Relaxed structures: Pt(001) on MgAl2O4(001) (spinel structure)

The metal film is strained to fit the substrate, and the learned potential PET-MAD placed it. DFT then relaxed the substrate's upper half and the film's two nearest planes, with the rest of the film rigid.

The interface (16 Al, 8 Mg, 32 O and 32 Pt atoms), relaxed in r2SCAN+rVV10:
88
Lattice="5.7061 5.7061 0 -5.7061 5.7061 0 0 0 25.3592" pbc="T T F"
O 0 2.95 5.5
O 0.004 5.427 5.536
O -0.007 8.838 5.535
O -0.004 11.315 5.502
Mg -1.418 1.421 5.718
Mg 1.419 1.432 5.716
O -2.769 3.023 5.719
O 2.767 3.025 5.738
O -2.94 5.535 5.719
O 2.936 5.534 5.738
Al -1.378 4.291 5.783
Al 1.39 4.299 5.802
Al -1.391 9.967 5.802
Al 1.378 9.973 5.784
Mg -0.001 7.133 6.464
O -4.114 4.265 7.608
O -1.593 4.294 7.608
O 1.6 4.295 7.634
O 4.105 4.264 7.634
Al -2.826 5.7 7.714
O -4.065 7.128 7.731
O 4.064 7.136 7.731
Al 2.826 8.565 7.715
Al 2.828 5.705 7.757
O -1.541 7.128 7.762
O 1.539 7.137 7.762
Al -2.83 8.56 7.757
Mg 0 4.28 8.686
Mg 0 9.986 8.686
Al -1.423 1.445 9.602
O -2.848 5.824 9.594
O 2.849 5.92 9.644
Al -4.285 7.12 9.603
Al -1.417 7.118 9.648
Al 1.416 7.153 9.643
O 2.848 8.442 9.596
O 0.016 0.168 9.75
O -2.847 8.347 9.651
O -0.027 2.692 9.766
O -0.023 5.863 9.784
O 0.021 8.405 9.802
Mg -2.849 4.282 10.816
O -1.267 1.353 11.579
O 1.273 1.474 11.556
Al -0.038 2.838 11.637
Al -5.669 5.701 11.604
Al -0.033 5.688 11.639
O 1.284 7.051 11.587
O -1.261 7.179 11.6
Mg 2.854 5.743 11.704
Mg -2.86 8.516 11.728
Al 0.042 8.55 11.674
O -1.189 4.267 11.828
O 1.306 4.261 11.791
O -1.303 9.986 11.827
O 1.182 9.989 11.799
Pt -4.483 4.686 14.047
Pt 1.151 4.698 14.041
Pt -1.701 4.639 14.066
Pt 3.977 4.631 14.076
Pt 1.122 7.54 14.139
Pt -1.678 1.754 14.187
Pt 1.146 1.814 14.162
Pt -1.713 7.494 14.194
Pt -0.198 0.26 16.008
Pt -3.066 3.145 16.013
Pt -0.213 3.158 16.021
Pt 2.635 3.152 16.029
Pt -3.059 5.951 16.004
Pt -0.195 5.973 16.008
Pt 2.642 5.965 16.004
Pt -0.205 8.866 16.019
Pt -1.61 1.674 17.857
Pt 1.243 1.674 17.857
Pt -4.463 4.527 17.857
Pt -1.61 4.527 17.857
Pt 1.243 4.527 17.857
Pt 4.096 4.527 17.857
Pt -1.61 7.38 17.857
Pt 1.243 7.38 17.857
Pt -0.183 0.248 19.82
Pt -3.036 3.101 19.82
Pt -0.183 3.101 19.82
Pt 2.67 3.101 19.82
Pt -3.036 5.954 19.82
Pt -0.183 5.954 19.82
Pt 2.67 5.954 19.82
Pt -0.183 8.807 19.82

The substrate's slab alone (16 Al, 8 Mg and 32 O atoms), relaxed in r2SCAN+rVV10:
56
Lattice="5.7061 5.7061 0 -5.7061 5.7061 0 0 0 25.3592" pbc="T T F"
O 0 2.95 5.5
O 0.004 5.427 5.535
O -0.007 8.838 5.535
O -0.004 11.315 5.502
Mg -1.418 1.421 5.718
Mg 1.419 1.432 5.716
O -2.769 3.023 5.719
O 2.767 3.025 5.738
O -2.94 5.535 5.719
O 2.936 5.534 5.738
Al -1.378 4.291 5.783
Al 1.39 4.299 5.802
Al -1.391 9.967 5.802
Al 1.378 9.973 5.784
Mg -0.001 7.133 6.464
O -4.114 4.265 7.608
O -1.593 4.294 7.608
O 1.6 4.295 7.634
O 4.105 4.264 7.634
Al -2.826 5.7 7.714
O -4.065 7.128 7.731
O 4.064 7.136 7.731
Al 2.826 8.565 7.715
Al 2.828 5.705 7.757
O -1.541 7.128 7.762
O 1.539 7.137 7.762
Al -2.83 8.56 7.757
Mg 0 4.28 8.686
Mg 0 9.986 8.686
Al -1.424 1.452 9.616
O -2.848 5.819 9.613
O 2.85 5.922 9.643
Al -4.28 7.108 9.617
O -2.849 8.345 9.644
O 2.849 8.446 9.612
O 0.015 0.173 9.741
O -0.015 2.679 9.74
Al -1.42 7.106 9.66
Al 1.422 7.16 9.658
O -0.014 5.872 9.767
O 0.015 8.394 9.767
Mg -2.852 4.28 10.908
O -1.254 1.345 11.636
O 1.255 1.511 11.635
Al -0.019 2.888 11.571
Al -0.008 5.656 11.59
Al 0.015 8.608 11.591
Al 0.02 11.376 11.572
Mg 2.849 2.861 11.658
Mg 2.861 5.698 11.657
O 1.258 7.046 11.654
O -1.254 7.22 11.655
O -1.147 4.276 11.838
O 1.148 9.991 11.84
O 1.33 4.278 11.869
O -1.328 9.99 11.871

The strained film alone (32 Pt atoms), relaxed in r2SCAN+rVV10:
32
Lattice="5.7061 5.7061 0 -5.7061 5.7061 0 0 0 25.3592" pbc="T T F"
Pt -1.978 2.293 14.224
Pt 0.876 2.293 14.224
Pt -4.83 5.146 14.224
Pt -1.978 5.146 14.224
Pt 0.876 5.146 14.224
Pt 3.729 5.146 14.224
Pt -1.977 7.999 14.224
Pt 0.876 7.999 14.224
Pt -0.55 0.868 16.045
Pt -3.403 3.721 16.045
Pt -0.55 3.721 16.045
Pt 2.303 3.721 16.045
Pt -3.403 6.574 16.045
Pt -0.55 6.574 16.045
Pt 2.303 6.574 16.045
Pt -0.55 9.427 16.045
Pt -1.974 2.297 17.879
Pt 0.879 2.297 17.879
Pt -4.827 5.15 17.879
Pt -1.974 5.15 17.879
Pt 0.879 5.15 17.879
Pt 3.732 5.15 17.879
Pt -1.974 8.003 17.879
Pt 0.879 8.003 17.879
Pt -0.548 0.871 19.842
Pt -3.401 3.724 19.842
Pt -0.548 3.724 19.842
Pt 2.305 3.724 19.842
Pt -3.401 6.577 19.842
Pt -0.548 6.577 19.842
Pt 2.305 6.577 19.842
Pt -0.548 9.43 19.842
